Relaxed structures: Fm-3m RbI(110) on P21/m Zn3Mo2O9(001)

3 cells of RbI(110) on 2 of Zn3Mo2O9(001), with [001] along [010]; the film is strained by −0.5% and −3.1% in the plane and +0.7% along its normal. The learned potential PET-MAD placed the film on the substrate, for up to three pairs of terminations. DFT then relaxed up to 6 Å on each side of the interface, with the rest of the substrate held and the rest of the film rigid, and the same atoms of each slab alone.

The interface (21 I, 24 Mo, 108 O, 21 Rb and 36 Zn atoms), relaxed in r2SCAN+rVV10:
210
Lattice="7.0909 0 0 0 15.4428 0 0 0 51.84" pbc="T T F"
O 5.319 0.203 6.623
O 5.319 7.924 6.623
O 0.253 2.396 6.975
O 3.292 2.394 6.968
O 3.792 5.528 6.974
O 6.844 5.529 6.977
O 0.253 10.117 6.975
O 3.292 10.116 6.968
O 3.792 13.249 6.974
O 6.844 13.25 6.977
Zn 5.316 2.044 7.154
O 1.771 7.71 7.202
Zn 5.316 9.766 7.154
O 1.771 15.431 7.202
Zn 1.771 5.798 7.315
Zn 1.771 13.52 7.315
Mo 5.317 6.35 7.417
Mo 5.317 14.071 7.417
Mo 1.773 1.704 7.61
Mo 1.773 9.425 7.61
O 5.31 2.271 9.046
O 5.31 9.992 9.046
O 1.778 5.024 9.073
O 1.778 12.745 9.073
O 5.315 6.626 9.158
O 5.315 14.347 9.158
O 1.776 1.819 9.369
O 1.776 9.54 9.369
Mo 5.319 2.496 10.775
Mo 1.774 5.426 10.785
Mo 5.319 10.218 10.775
Mo 1.774 13.148 10.785
O 5.325 4.222 11.074
Zn 5.318 6.159 11.053
O 5.325 11.943 11.074
Zn 5.318 13.88 11.053
O 0.344 6.393 11.198
O 3.205 6.393 11.2
O 0.344 14.114 11.198
O 3.205 14.114 11.2
Zn 1.773 1.985 11.318
Zn 1.773 9.707 11.318
O 3.878 1.727 11.471
O 6.761 1.722 11.462
O 3.878 9.448 11.471
O 6.761 9.443 11.462
O 1.773 3.917 11.685
O 1.773 11.638 11.685
O 5.318 7.024 12.817
O 5.318 14.746 12.817
Zn 0 0.067 12.864
Zn 3.545 0.067 12.864
O 1.773 0.83 12.91
Zn 0 7.788 12.864
Zn 3.545 7.788 12.864
O 1.773 8.552 12.91
O 5.318 3.938 14.042
O 5.318 11.659 14.042
O 0.341 6.18 14.345
O 3.205 6.18 14.345
O 0.341 13.901 14.345
O 3.205 13.901 14.345
Zn 5.318 5.861 14.385
Zn 5.318 13.582 14.385
O 3.886 1.468 14.51
O 6.751 1.468 14.51
O 3.886 9.19 14.51
O 6.751 9.19 14.51
Zn 1.773 1.767 14.62
Zn 1.773 9.488 14.62
O 1.773 3.695 14.794
O 1.773 11.416 14.794
Mo 5.318 2.427 14.95
Mo 5.318 10.148 14.95
Mo 1.773 5.428 15.087
Mo 1.773 13.15 15.087
O 5.318 5.999 16.321
O 5.318 13.72 16.321
O 1.773 1.165 16.477
O 1.773 8.886 16.477
O 5.318 2.796 16.669
O 5.318 10.517 16.669
O 1.773 5.683 16.825
O 1.773 13.404 16.825
Mo 5.318 6.253 18.058
Mo 5.318 13.975 18.058
Mo 1.773 1.534 18.195
Mo 1.773 9.255 18.195
O 5.318 0.266 18.352
O 5.318 7.987 18.352
Zn 5.318 2.194 18.526
Zn 5.318 9.915 18.526
O 0.34 2.492 18.636
O 3.205 2.492 18.636
O 0.34 10.214 18.636
O 3.205 10.214 18.636
O 3.886 5.502 18.801
O 6.75 5.502 18.801
Zn 1.773 5.821 18.761
O 3.886 13.223 18.801
O 6.75 13.223 18.801
Zn 1.773 13.543 18.761
O 1.773 0.023 19.104
O 1.773 7.744 19.104
O 5.318 3.13 20.236
O 5.318 10.852 20.236
Zn 0 3.894 20.282
Zn 3.545 3.894 20.282
O 1.773 4.658 20.328
Zn 0 11.615 20.282
Zn 3.545 11.615 20.282
O 1.773 12.379 20.328
O 5.318 0.044 21.46
O 5.318 7.765 21.46
Zn 5.318 1.967 21.803
O 0.341 2.286 21.764
O 3.205 2.286 21.764
Zn 5.318 9.688 21.803
O 0.341 10.008 21.764
O 3.205 10.008 21.764
O 3.886 5.296 21.929
O 6.751 5.296 21.929
O 3.886 13.017 21.929
O 6.751 13.017 21.929
Zn 1.773 5.594 22.038
Zn 1.773 13.316 22.038
O 1.773 7.522 22.212
O 1.773 15.243 22.212
Mo 5.318 6.254 22.369
Mo 5.318 13.976 22.369
Mo 1.773 1.534 22.506
Mo 1.773 9.256 22.506
O 5.343 2.409 23.723
O 5.25 9.702 23.728
O 1.722 12.543 23.839
O 1.773 4.984 23.919
O 5.329 6.606 24.088
O 5.328 14.386 24.07
O 1.78 1.809 24.235
O 1.791 9.501 24.239
Mo 5.386 10.064 25.435
Mo 5.335 2.507 25.472
Mo 1.744 12.962 25.545
Mo 1.806 5.336 25.639
O 5.651 11.795 25.586
Zn 5.429 13.662 25.907
O 3.252 13.814 25.932
O 5.282 4.185 26.016
Zn 5.394 6.175 25.975
O 0.423 14.057 25.965
O 3.916 1.671 26.131
O 0.368 6.257 26.106
O 3.219 6.321 26.062
O 6.749 9.169 26.111
O 6.775 1.721 26.157
Zn 1.781 1.921 26.184
Zn 1.681 9.591 26.17
O 3.895 9.562 26.272
O 1.897 3.831 26.568
O 1.672 11.519 26.557
Zn 3.571 15.37 27.269
O 5.314 14.748 27.448
Zn 7.029 0.126 27.529
Zn 3.579 7.897 27.512
O 1.829 0.59 27.601
O 5.283 7.144 27.644
O 1.823 8.493 27.73
Zn 0.06 7.687 27.832
Rb 4.307 4.792 28.96
Rb 2.66 10.914 29.333
I 6.208 10.846 29.365
I 0.713 5.843 29.771
I 6.015 1.446 29.861
Rb 2.411 1.209 30.214
Rb 6.327 13.633 31.976
I 2.792 13.735 32.098
Rb 6.748 8.646 32.157
I 3.209 8.733 32.24
I 3.355 3.695 32.415
Rb 6.88 3.687 32.492
Rb 3.126 1.032 34.857
I 6.671 1.032 34.857
Rb 3.126 6.179 34.857
I 6.671 6.179 34.857
Rb 3.126 11.327 34.857
I 6.671 11.327 34.857
I 3.126 3.606 37.46
Rb 6.671 3.606 37.46
I 3.126 8.753 37.46
Rb 6.671 8.753 37.46
I 3.126 13.901 37.46
Rb 6.671 13.901 37.46
Rb 3.126 1.032 40.063
I 6.671 1.032 40.063
Rb 3.126 6.179 40.063
I 6.671 6.179 40.063
Rb 3.126 11.327 40.063
I 6.671 11.327 40.063
I 3.131 3.607 42.7
Rb 6.677 3.607 42.691
I 3.131 8.755 42.7
Rb 6.677 8.754 42.691
I 3.131 13.902 42.7
Rb 6.677 13.902 42.691
Rb 3.123 1.029 45.176
Rb 3.123 6.177 45.176
Rb 3.123 11.324 45.176
I 6.667 1.038 45.252
I 6.667 6.185 45.252
I 6.667 11.333 45.252

The strained slab of Fm-3m RbI(110) alone (21 I and 21 Rb atoms), relaxed in r2SCAN+rVV10:
42
Lattice="7.0909 0 0 0 15.4428 0 0 0 28.8" pbc="T T F"
I 6.687 1.047 6.609
I 6.687 6.194 6.609
I 6.687 11.342 6.609
Rb 3.142 1.042 6.684
Rb 3.142 6.19 6.684
Rb 3.142 11.337 6.684
I 3.146 3.62 9.159
Rb 6.693 3.614 9.168
I 3.146 8.768 9.159
Rb 6.693 8.762 9.168
I 3.146 13.915 9.159
Rb 6.693 13.91 9.168
Rb 3.146 1.043 11.796
I 6.692 1.043 11.796
Rb 3.146 6.19 11.796
I 6.692 6.19 11.796
Rb 3.146 11.338 11.796
I 6.692 11.338 11.796
I 3.146 3.616 14.399
Rb 6.692 3.616 14.399
I 3.146 8.764 14.399
Rb 6.692 8.764 14.399
I 3.146 13.912 14.399
Rb 6.692 13.912 14.399
Rb 3.146 1.043 17.002
I 6.692 1.043 17.002
Rb 3.146 6.19 17.002
I 6.692 6.19 17.002
Rb 3.146 11.338 17.002
I 6.692 11.338 17.002
I 3.152 3.618 19.639
Rb 6.697 3.618 19.63
I 3.152 8.765 19.639
Rb 6.697 8.765 19.63
I 3.152 13.913 19.639
Rb 6.697 13.913 19.63
Rb 3.143 1.04 22.115
Rb 3.143 6.188 22.115
Rb 3.143 11.335 22.115
I 6.688 1.048 22.191
I 6.688 6.196 22.191
I 6.688 11.344 22.191

The interface (21 I, 24 Mo, 108 O, 21 Rb and 36 Zn atoms), relaxed in r2SCAN+rVV10:
210
Lattice="7.0909 0 0 0 15.4428 0 0 0 51.84" pbc="T T F"
O 5.316 3.381 6.531
O 5.316 11.102 6.531
O 1.771 4.559 6.607
O 1.771 12.281 6.607
Zn 3.543 3.959 6.688
Zn 7.089 3.959 6.689
Zn 3.543 11.681 6.688
Zn 7.089 11.681 6.689
O 5.312 0.161 7.657
O 5.312 7.882 7.657
Zn 5.316 2.074 7.962
O 0.332 2.291 7.961
O 3.212 2.291 7.962
Zn 5.316 9.796 7.962
O 0.332 10.012 7.961
O 3.212 10.012 7.962
O 3.875 5.458 8.173
O 6.758 5.463 8.168
Zn 1.77 5.648 8.21
O 3.875 13.179 8.173
O 6.758 13.184 8.168
Zn 1.77 13.369 8.21
O 1.772 7.57 8.365
O 1.772 15.291 8.365
Mo 5.315 6.405 8.601
Mo 5.315 14.127 8.601
Mo 1.772 1.564 8.703
Mo 1.772 9.286 8.703
O 5.317 2.199 9.928
O 5.317 9.92 9.928
O 1.774 5.049 10.089
O 1.774 12.77 10.089
O 5.317 6.798 10.311
O 5.317 14.52 10.311
O 1.771 1.802 10.437
O 1.771 9.523 10.437
Mo 5.318 2.426 11.663
Mo 5.318 10.147 11.663
Mo 1.773 5.428 11.8
Mo 1.773 13.149 11.8
O 5.318 4.16 11.957
O 5.318 11.881 11.957
Zn 5.318 6.088 12.13
Zn 5.318 13.809 12.13
O 0.34 6.386 12.24
O 3.205 6.386 12.24
O 0.34 14.108 12.24
O 3.205 14.108 12.24
O 3.886 1.674 12.405
O 6.75 1.674 12.405
Zn 1.773 1.994 12.365
O 3.886 9.396 12.405
O 6.75 9.396 12.405
Zn 1.773 9.715 12.365
O 1.773 3.917 12.708
O 1.773 11.638 12.708
O 5.318 7.024 13.84
O 5.318 14.746 13.84
Zn 0 0.067 13.886
Zn 3.545 0.067 13.886
O 1.773 0.83 13.933
Zn 0 7.788 13.886
Zn 3.545 7.788 13.886
O 1.773 8.552 13.933
O 5.318 3.938 15.065
O 5.318 11.659 15.065
Zn 5.318 5.861 15.408
O 0.341 6.18 15.368
O 3.205 6.18 15.368
Zn 5.318 13.582 15.408
O 0.341 13.901 15.368
O 3.205 13.901 15.368
O 3.886 1.468 15.533
O 6.751 1.468 15.533
O 3.886 9.19 15.533
O 6.751 9.19 15.533
Zn 1.773 1.767 15.643
Zn 1.773 9.488 15.643
O 1.773 3.695 15.816
O 1.773 11.416 15.816
Mo 5.318 2.427 15.973
Mo 5.318 10.148 15.973
Mo 1.773 5.428 16.11
Mo 1.773 13.15 16.11
O 5.318 5.999 17.344
O 5.318 13.72 17.344
O 1.773 1.165 17.5
O 1.773 8.886 17.5
O 5.318 2.796 17.691
O 5.318 10.517 17.691
O 1.773 5.683 17.848
O 1.773 13.404 17.848
Mo 5.318 6.253 19.081
Mo 5.318 13.975 19.081
Mo 1.773 1.534 19.218
Mo 1.773 9.255 19.218
O 5.318 0.266 19.375
O 5.318 7.987 19.375
Zn 5.318 2.194 19.549
Zn 5.318 9.915 19.549
O 0.34 2.492 19.659
O 3.205 2.492 19.659
O 0.34 10.214 19.659
O 3.205 10.214 19.659
O 3.886 5.502 19.824
O 6.75 5.502 19.824
Zn 1.773 5.821 19.784
O 3.886 13.223 19.824
O 6.75 13.223 19.824
Zn 1.773 13.543 19.784
O 1.773 0.023 20.127
O 1.773 7.744 20.127
O 5.318 3.13 21.259
Zn 0 3.894 21.305
Zn 3.545 3.894 21.305
O 5.318 10.852 21.259
Zn 0 11.615 21.305
Zn 3.545 11.615 21.305
O 1.773 4.658 21.351
O 1.773 12.379 21.351
O 5.318 0.044 22.483
O 5.318 7.765 22.483
O 3.171 9.909 22.602
O 0.302 9.912 22.693
Zn 5.269 1.985 22.832
O 3.127 2.325 22.807
Zn 5.291 9.67 22.802
O 0.278 2.335 22.894
O 3.944 5.306 22.913
O 3.904 13.016 22.916
O 6.773 13.011 22.966
O 6.78 5.319 23.068
Zn 1.797 5.5 23.109
Zn 1.79 13.365 23.052
O 1.712 15.294 23.177
O 1.774 7.435 23.272
Mo 5.329 6.283 23.43
Mo 1.762 9.184 23.396
Mo 5.331 13.971 23.365
Mo 1.722 1.561 23.589
O 5.074 1.883 24.739
O 5.121 9.891 24.739
O 2.072 4.66 24.837
O 1.942 12.996 24.996
O 5.209 6.774 25.118
O 1.812 9.617 25.088
O 5.308 14.291 25.099
O 1.712 1.672 25.345
Mo 5.186 2.418 26.41
O 5.493 4.15 26.429
Mo 1.885 5.265 26.491
O 0.551 6.404 26.545
Mo 5.173 9.881 26.492
Mo 1.911 13.098 26.741
Zn 5.462 13.454 26.797
Zn 5.529 6.035 26.916
O 6.713 9.172 27.041
Zn 1.573 9.575 26.977
O 5.194 11.575 27.022
O 3.363 6.023 27.124
O 6.551 1.615 27.19
O 3.702 9.18 27.229
O 0.315 13.773 27.209
Zn 1.55 1.975 27.295
O 3.713 2.002 27.321
O 3.421 13.881 27.349
O 1.965 11.449 27.359
O 1.502 3.92 27.592
Rb 4.735 0.469 29.472
I 6.18 6.154 29.509
Rb 3.686 11.005 29.731
I 1.277 0.844 29.751
Rb 2.761 5.583 29.885
I 0.136 10.93 30.054
I 3.828 3.197 32.341
Rb 0.238 3.265 32.3
I 3.381 8.338 32.312
Rb 0.485 13.579 32.329
I 4.027 13.598 32.287
Rb 6.929 8.385 32.38
I 0.208 0.673 34.901
Rb 3.753 0.673 34.901
I 0.208 5.821 34.901
Rb 3.753 5.821 34.901
I 0.208 10.968 34.901
Rb 3.753 10.968 34.901
Rb 0.208 3.247 37.504
I 3.753 3.247 37.504
Rb 0.208 8.394 37.504
I 3.753 8.394 37.504
Rb 0.208 13.542 37.504
I 3.753 13.542 37.504
I 0.208 0.673 40.108
Rb 3.753 0.673 40.108
I 0.208 5.821 40.108
Rb 3.753 5.821 40.108
I 0.208 10.968 40.108
Rb 3.753 10.968 40.108
Rb 0.214 3.248 42.736
I 3.759 3.248 42.744
Rb 0.214 8.396 42.736
I 3.759 8.396 42.744
Rb 0.214 13.543 42.736
I 3.759 13.543 42.744
Rb 3.75 0.67 45.221
Rb 3.75 5.818 45.221
Rb 3.75 10.966 45.221
I 0.204 0.679 45.296
I 0.204 5.826 45.296
I 0.204 10.974 45.296

The interface (21 I, 24 Mo, 108 O, 21 Rb and 36 Zn atoms), relaxed in r2SCAN+rVV10:
210
Lattice="7.0909 0 0 0 15.4428 0 0 0 53.76" pbc="T T F"
O 1.774 5.267 6.891
O 1.774 12.989 6.891
O 5.31 1.805 6.952
O 5.31 9.526 6.952
O 5.32 4.227 8.394
O 5.32 11.948 8.394
Mo 5.317 2.444 8.51
Mo 1.773 5.644 8.529
Mo 5.317 10.166 8.51
Mo 1.773 13.365 8.529
O 0.24 6.542 8.935
O 3.308 6.542 8.936
O 0.24 14.264 8.935
O 3.308 14.263 8.936
Zn 5.317 5.953 9.105
Zn 5.317 13.674 9.105
O 3.802 1.856 9.332
O 6.835 1.854 9.326
O 3.802 9.577 9.332
O 6.835 9.576 9.326
O 1.773 4.128 9.466
O 1.773 11.849 9.466
Zn 1.772 2.271 9.57
Zn 1.772 9.992 9.57
Zn 3.556 0.105 10.637
Zn 7.076 0.112 10.635
Zn 3.556 7.827 10.637
Zn 7.076 7.834 10.635
O 5.318 7.033 10.7
O 5.318 14.755 10.7
O 1.774 0.823 10.829
O 1.774 8.544 10.829
O 5.316 3.938 11.898
O 5.316 11.659 11.898
O 0.345 6.164 12.205
O 3.201 6.163 12.204
O 0.345 13.886 12.205
O 3.201 13.884 12.204
Zn 5.317 5.869 12.265
Zn 5.317 13.59 12.265
O 3.889 1.473 12.39
O 6.748 1.477 12.385
O 3.889 9.194 12.39
O 6.748 9.199 12.385
Zn 1.773 1.754 12.53
Zn 1.773 9.476 12.53
O 1.773 3.695 12.663
O 1.773 11.416 12.663
Mo 5.318 2.427 12.82
Mo 5.318 10.148 12.82
Mo 1.773 5.428 12.957
Mo 1.773 13.15 12.957
O 5.318 5.999 14.19
O 5.318 13.72 14.19
O 1.773 1.165 14.347
O 1.773 8.886 14.347
O 5.318 2.796 14.538
O 5.318 10.517 14.538
O 1.773 5.683 14.694
O 1.773 13.404 14.694
Mo 5.318 6.253 15.928
Mo 5.318 13.975 15.928
Mo 1.773 1.534 16.065
Mo 1.773 9.255 16.065
O 5.318 0.266 16.222
O 5.318 7.987 16.222
Zn 5.318 2.194 16.395
Zn 5.318 9.915 16.395
O 0.34 2.492 16.505
O 3.205 2.492 16.505
O 0.34 10.214 16.505
O 3.205 10.214 16.505
Zn 1.773 5.821 16.631
Zn 1.773 13.543 16.631
O 3.886 5.502 16.67
O 6.75 5.502 16.67
O 3.886 13.223 16.67
O 6.75 13.223 16.67
O 1.773 0.023 16.973
O 1.773 7.744 16.973
O 5.318 3.13 18.105
O 5.318 10.852 18.105
Zn 0 3.894 18.152
Zn 3.545 3.894 18.152
O 1.773 4.658 18.198
Zn 0 11.615 18.152
Zn 3.545 11.615 18.152
O 1.773 12.379 18.198
O 5.318 0.044 19.33
O 5.318 7.765 19.33
O 0.341 2.286 19.633
O 3.205 2.286 19.633
O 0.341 10.008 19.633
O 3.205 10.008 19.633
Zn 5.318 1.967 19.673
Zn 5.318 9.688 19.673
O 3.886 5.296 19.798
O 6.751 5.296 19.798
O 3.886 13.017 19.798
O 6.751 13.017 19.798
Zn 1.773 5.594 19.908
Zn 1.773 13.316 19.908
O 1.773 7.522 20.081
O 1.773 15.243 20.081
Mo 5.318 6.254 20.238
Mo 5.318 13.976 20.238
Mo 1.773 1.534 20.375
Mo 1.773 9.256 20.375
O 5.318 2.105 21.609
O 5.318 9.826 21.609
O 1.773 4.992 21.765
O 1.773 12.713 21.765
O 5.318 6.623 21.956
O 5.318 14.345 21.956
O 1.773 1.789 22.113
O 1.773 9.51 22.113
Mo 5.318 2.359 23.346
Mo 5.318 10.081 23.346
Mo 1.773 5.361 23.483
Mo 1.773 13.082 23.483
O 5.32 4.102 23.585
O 5.311 11.81 23.709
Zn 5.315 6.033 23.777
Zn 5.304 13.757 23.775
O 0.343 6.307 23.943
O 3.197 6.329 23.937
O 0.342 14.031 23.922
O 3.196 14.065 23.869
Zn 1.768 9.644 24.032
O 3.896 1.604 24.108
O 6.755 1.616 24.081
Zn 1.787 1.909 24.105
O 3.888 9.328 24.085
O 6.745 9.347 24.091
O 1.78 3.846 24.368
O 1.783 11.573 24.418
O 5.327 6.994 25.465
O 5.33 14.651 25.499
Zn 7.089 0.005 25.611
Zn 3.524 7.7 25.628
O 1.729 8.493 25.619
Zn 3.51 15.386 25.631
O 1.756 0.75 25.692
Zn 0.001 7.674 25.68
O 5.152 3.696 26.45
Zn 5.343 5.55 26.739
O 3.218 13.561 26.719
Zn 5.397 13.288 26.822
O 3.303 6.039 27
O 0.243 5.968 27.099
O 0.302 13.71 27.128
O 6.682 1.335 27.209
O 1.843 3.514 27.242
O 3.793 9.061 27.223
Zn 1.676 9.602 27.174
O 3.797 1.196 27.352
O 6.779 9.088 27.433
Zn 1.693 1.588 27.55
O 5.242 11.572 27.519
Mo 5.21 2.288 27.55
Mo 1.82 5.211 27.667
Mo 1.865 13.056 27.781
Mo 5.222 9.854 27.98
O 1.88 11.269 27.968
O 5.25 2.895 29.148
O 2.265 13.726 29.288
O 1.973 5.299 29.357
O 4.944 9.734 29.655
I 1.32 1.458 30.153
Rb 3.422 7.069 31.095
I 6.934 7.137 31.122
Rb 3.398 11.905 31.158
I 6.89 12.287 31.16
Rb 4.615 1.618 31.431
Rb 0.225 4.558 33.627
I 3.76 4.328 33.678
Rb 6.961 9.617 33.653
I 3.415 9.5 33.82
Rb 0.267 14.603 33.763
I 3.782 14.609 33.801
I 0.11 1.802 36.328
Rb 3.656 1.802 36.328
I 0.11 6.95 36.328
Rb 3.656 6.95 36.328
I 0.11 12.097 36.328
Rb 3.656 12.097 36.328
Rb 0.11 4.376 38.931
I 3.656 4.376 38.931
Rb 0.11 9.524 38.931
I 3.656 9.524 38.931
Rb 0.11 14.671 38.931
I 3.656 14.671 38.931
I 0.11 1.802 41.534
Rb 3.656 1.802 41.534
I 0.11 6.95 41.534
Rb 3.656 6.95 41.534
I 0.11 12.097 41.534
Rb 3.656 12.097 41.534
Rb 0.116 4.377 44.163
I 3.661 4.377 44.171
Rb 0.116 9.525 44.163
I 3.661 9.525 44.171
Rb 0.116 14.672 44.163
I 3.661 14.673 44.171
Rb 3.653 1.8 46.648
Rb 3.653 6.947 46.648
Rb 3.653 12.095 46.648
I 0.106 1.808 46.723
I 0.106 6.955 46.723
I 0.106 12.103 46.723
